Relaxed structures: Rb2AgRhH6

Biaxial strain was applied to Rb2AgRhH6 in the (0001) plane. Positive strain is tensile. Indices refer to the conventional cell of the ordered crystal (P-3m1). The atoms and the rest of the lattice relaxed, so that the only stress is the imposed one.

Rb2AgRhH6 (P-3m1), relaxed in PBEsol (our DFT code):
{"group": "P-3m1", "cell": {"a": 5.926, "c": 5.262}, "sites": [["Ag", "1b", 0, 0, 0.5], ["H", "6i", 0.1333, 0.2667, 0.8171], ["Rb", "2d", "1/3", "2/3", 0.2298], ["Rh", "1a", 0, 0, 0]]}

Rb2AgRhH6 (P-3m1), relaxed in LDA (Quantum ESPRESSO):
{"group": "P-3m1", "cell": {"a": 5.783, "c": 5.2}, "sites": [["Ag", "1b", 0, 0, 0.5], ["H", "6i", 0.1363, 0.2727, 0.8156], ["Rb", "2d", "1/3", "2/3", 0.2397], ["Rh", "1a", 0, 0, 0]]}

Rb2AgRhH6 (P-3m1), relaxed in r2SCAN+D3(BJ)-ATM (our DFT code):
{"group": "P-3m1", "cell": {"a": 5.9, "c": 5.284}, "sites": [["Ag", "1b", 0, 0, 0.5], ["H", "6i", 0.1347, 0.2695, 0.8204], ["Rb", "2d", "1/3", "2/3", 0.2398], ["Rh", "1a", 0, 0, 0]]}

Rb2AgRhH6 (P-3m1), relaxed in mBEEF (VASP):
{"group": "P-3m1", "cell": {"a": 6.053, "c": 5.327}, "sites": [["Ag", "1b", 0, 0, 0.5], ["H", "6i", 0.1313, 0.2626, 0.8231], ["Rb", "2d", "1/3", "2/3", 0.2287], ["Rh", "1a", 0, 0, 0]]}

Rb2AgRhH6 (P-3m1), relaxed in optB88-vdW (CP2K):
{"group": "P-3m1", "cell": {"a": 5.932, "c": 5.36}, "sites": [["Ag", "1b", 0, 0, 0.5], ["H", "6i", 0.1376, 0.2753, 0.8246], ["Rb", "2d", "1/3", "2/3", 0.2385], ["Rh", "1a", 0, 0, 0]]}

Rb2AgRhH6 (P-3m1), -1.5% biaxial strain in the (0001) plane, relaxed in r2SCAN (our DFT code):
{"group": "P-3m1", "cell": {"a": 5.878, "c": 5.307}, "sites": [["Ag", "1b", 0, 0, 0.5], ["H", "6i", 0.135, 0.27, 0.8206], ["Rb", "2d", "1/3", "2/3", 0.2396], ["Rh", "1a", 0, 0, 0]]}

Rb2AgRhH6 (P-3m1), -1.5% biaxial strain in the (0001) plane, relaxed in PBEsol (our DFT code):
{"group": "P-3m1", "cell": {"a": 5.837, "c": 5.264}, "sites": [["Ag", "1b", 0, 0, 0.5], ["H", "6i", 0.1353, 0.2707, 0.8175], ["Rb", "2d", "1/3", "2/3", 0.2361], ["Rh", "1a", 0, 0, 0]]}

Rb2AgRhH6 (P-3m1), -1.5% biaxial strain in the (0001) plane, relaxed in LDA (Quantum ESPRESSO):
{"group": "P-3m1", "cell": {"a": 5.696, "c": 5.202}, "sites": [["Ag", "1b", 0, 0, 0.5], ["H", "6i", 0.1385, 0.277, 0.8162], ["Rb", "2d", "1/3", "2/3", 0.2464], ["Rh", "1a", 0, 0, 0]]}

Rb2AgRhH6 (P-3m1), -1.5% biaxial strain in the (0001) plane, relaxed in r2SCAN+D3(BJ)-ATM (our DFT code):
{"group": "P-3m1", "cell": {"a": 5.811, "c": 5.285}, "sites": [["Ag", "1b", 0, 0, 0.5], ["H", "6i", 0.1367, 0.2734, 0.8207], ["Rb", "2d", "1/3", "2/3", 0.2458], ["Rh", "1a", 0, 0, 0]]}

Rb2AgRhH6 (P-3m1), -1.5% biaxial strain in the (0001) plane, relaxed in mBEEF (VASP):
{"group": "P-3m1", "cell": {"a": 5.962, "c": 5.33}, "sites": [["Ag", "1b", 0, 0, 0.5], ["H", "6i", 0.1332, 0.2663, 0.8232], ["Rb", "2d", "1/3", "2/3", 0.2343], ["Rh", "1a", 0, 0, 0]]}

Rb2AgRhH6 (P-3m1), -1.5% biaxial strain in the (0001) plane, relaxed in optB88-vdW (CP2K):
{"group": "P-3m1", "cell": {"a": 5.844, "c": 5.361}, "sites": [["Ag", "1b", 0, 0, 0.5], ["H", "6i", 0.1396, 0.2793, 0.8249], ["Rb", "2d", "1/3", "2/3", 0.2452], ["Rh", "1a", 0, 0, 0]]}

Rb2AgRhH6 (P-3m1), -3% biaxial strain in the (0001) plane, relaxed in r2SCAN (our DFT code):
{"group": "P-3m1", "cell": {"a": 5.789, "c": 5.309}, "sites": [["Ag", "1b", 0, 0, 0.5], ["H", "6i", 0.137, 0.2741, 0.821], ["Rb", "2d", "1/3", "2/3", 0.2457], ["Rh", "1a", 0, 0, 0]]}

Rb2AgRhH6 (P-3m1), -3% biaxial strain in the (0001) plane, relaxed in PBEsol (our DFT code):
{"group": "P-3m1", "cell": {"a": 5.748, "c": 5.266}, "sites": [["Ag", "1b", 0, 0, 0.5], ["H", "6i", 0.1374, 0.2749, 0.8179], ["Rb", "2d", "1/3", "2/3", 0.2423], ["Rh", "1a", 0, 0, 0]]}

Rb2AgRhH6 (P-3m1), -3% biaxial strain in the (0001) plane, relaxed in LDA (Quantum ESPRESSO):
{"group": "P-3m1", "cell": {"a": 5.609, "c": 5.205}, "sites": [["Ag", "1b", 0, 0, 0.5], ["H", "6i", 0.1407, 0.2814, 0.817], ["Rb", "2d", "1/3", "2/3", 0.2532], ["Rh", "1a", 0, 0, 0]]}

Rb2AgRhH6 (P-3m1), -3% biaxial strain in the (0001) plane, relaxed in r2SCAN+D3(BJ)-ATM (our DFT code):
{"group": "P-3m1", "cell": {"a": 5.723, "c": 5.288}, "sites": [["Ag", "1b", 0, 0, 0.5], ["H", "6i", 0.1388, 0.2776, 0.8211], ["Rb", "2d", "1/3", "2/3", 0.2518], ["Rh", "1a", 0, 0, 0]]}

Rb2AgRhH6 (P-3m1), -3% biaxial strain in the (0001) plane, relaxed in mBEEF (VASP):
{"group": "P-3m1", "cell": {"a": 5.871, "c": 5.334}, "sites": [["Ag", "1b", 0, 0, 0.5], ["H", "6i", 0.135, 0.2701, 0.8234], ["Rb", "2d", "1/3", "2/3", 0.2398], ["Rh", "1a", 0, 0, 0]]}

Rb2AgRhH6 (P-3m1), -3% biaxial strain in the (0001) plane, relaxed in optB88-vdW (CP2K):
{"group": "P-3m1", "cell": {"a": 5.755, "c": 5.366}, "sites": [["Ag", "1b", 0, 0, 0.5], ["H", "6i", 0.1417, 0.2833, 0.8252], ["Rb", "2d", "1/3", "2/3", 0.25], ["Rh", "1a", 0, 0, 0]]}

Rb2AgRhH6 (P-3m1), -4.5% biaxial strain in the (0001) plane, relaxed in r2SCAN (our DFT code):
{"group": "P-3m1", "cell": {"a": 5.699, "c": 5.312}, "sites": [["Ag", "1b", 0, 0, 0.5], ["H", "6i", 0.1391, 0.2783, 0.8214], ["Rb", "2d", "1/3", "2/3", 0.2517], ["Rh", "1a", 0, 0, 0]]}

Rb2AgRhH6 (P-3m1), -4.5% biaxial strain in the (0001) plane, relaxed in PBEsol (our DFT code):
{"group": "P-3m1", "cell": {"a": 5.659, "c": 5.269}, "sites": [["Ag", "1b", 0, 0, 0.5], ["H", "6i", 0.1396, 0.2793, 0.8185], ["Rb", "2d", "1/3", "2/3", 0.2487], ["Rh", "1a", 0, 0, 0]]}

Rb2AgRhH6 (P-3m1), -4.5% biaxial strain in the (0001) plane, relaxed in LDA (Quantum ESPRESSO):
{"group": "P-3m1", "cell": {"a": 5.523, "c": 5.209}, "sites": [["Ag", "1b", 0, 0, 0.5], ["H", "6i", 0.1431, 0.2861, 0.818], ["Rb", "2d", "1/3", "2/3", 0.2599], ["Rh", "1a", 0, 0, 0]]}

Rb2AgRhH6 (P-3m1), -4.5% biaxial strain in the (0001) plane, relaxed in r2SCAN+D3(BJ)-ATM (our DFT code):
{"group": "P-3m1", "cell": {"a": 5.634, "c": 5.292}, "sites": [["Ag", "1b", 0, 0, 0.5], ["H", "6i", 0.1409, 0.2819, 0.8217], ["Rb", "2d", "1/3", "2/3", 0.2577], ["Rh", "1a", 0, 0, 0]]}

Rb2AgRhH6 (P-3m1), -4.5% biaxial strain in the (0001) plane, relaxed in mBEEF (VASP):
{"group": "P-3m1", "cell": {"a": 5.78, "c": 5.338}, "sites": [["Ag", "1b", 0, 0, 0.5], ["H", "6i", 0.137, 0.274, 0.8236], ["Rb", "2d", "1/3", "2/3", 0.2452], ["Rh", "1a", 0, 0, 0]]}

Rb2AgRhH6 (P-3m1), -4.5% biaxial strain in the (0001) plane, relaxed in optB88-vdW (CP2K):
{"group": "P-3m1", "cell": {"a": 5.666, "c": 5.371}, "sites": [["Ag", "1b", 0, 0, 0.5], ["H", "6i", 0.1438, 0.2877, 0.8258], ["Rb", "2d", "1/3", "2/3", 0.2556], ["Rh", "1a", 0, 0, 0]]}

Rb2AgRhH6 (P-3m1), -4.5% biaxial strain in the (0001) plane, other dimensions held, relaxed in r2SCAN (our DFT code):
{"group": "P-3m1", "cell": {"a": 5.699, "c": 5.305}, "sites": [["Ag", "1b", 0, 0, 0.5], ["H", "6i", 0.1392, 0.2784, 0.8214], ["Rb", "2d", "1/3", "2/3", 0.2522], ["Rh", "1a", 0, 0, 0]]}

Rb2AgRhH6 (P-3m1), -4.5% biaxial strain in the (0001) plane, other dimensions held, relaxed in PBEsol (our DFT code):
{"group": "P-3m1", "cell": {"a": 5.659, "c": 5.262}, "sites": [["Ag", "1b", 0, 0, 0.5], ["H", "6i", 0.1397, 0.2794, 0.8185], ["Rb", "2d", "1/3", "2/3", 0.2492], ["Rh", "1a", 0, 0, 0]]}

Rb2AgRhH6 (P-3m1), -4.5% biaxial strain in the (0001) plane, other dimensions held, relaxed in LDA (Quantum ESPRESSO):
{"group": "P-3m1", "cell": {"a": 5.523, "c": 5.2}, "sites": [["Ag", "1b", 0, 0, 0.5], ["H", "6i", 0.1432, 0.2863, 0.818], ["Rb", "2d", "1/3", "2/3", 0.2605], ["Rh", "1a", 0, 0, 0]]}

Rb2AgRhH6 (P-3m1), -4.5% biaxial strain in the (0001) plane, other dimensions held, relaxed in r2SCAN+D3(BJ)-ATM (our DFT code):
{"group": "P-3m1", "cell": {"a": 5.634, "c": 5.284}, "sites": [["Ag", "1b", 0, 0, 0.5], ["H", "6i", 0.141, 0.282, 0.8216], ["Rb", "2d", "1/3", "2/3", 0.2582], ["Rh", "1a", 0, 0, 0]]}

Rb2AgRhH6 (P-3m1), -4.5% biaxial strain in the (0001) plane, other dimensions held, relaxed in mBEEF (VASP):
{"group": "P-3m1", "cell": {"a": 5.78, "c": 5.328}, "sites": [["Ag", "1b", 0, 0, 0.5], ["H", "6i", 0.1371, 0.2742, 0.8235], ["Rb", "2d", "1/3", "2/3", 0.2461], ["Rh", "1a", 0, 0, 0]]}

Rb2AgRhH6 (P-3m1), -4.5% biaxial strain in the (0001) plane, other dimensions held, relaxed in optB88-vdW (CP2K):
{"group": "P-3m1", "cell": {"a": 5.666, "c": 5.36}, "sites": [["Ag", "1b", 0, 0, 0.5], ["H", "6i", 0.1439, 0.2878, 0.8256], ["Rb", "2d", "1/3", "2/3", 0.2562], ["Rh", "1a", 0, 0, 0]]}
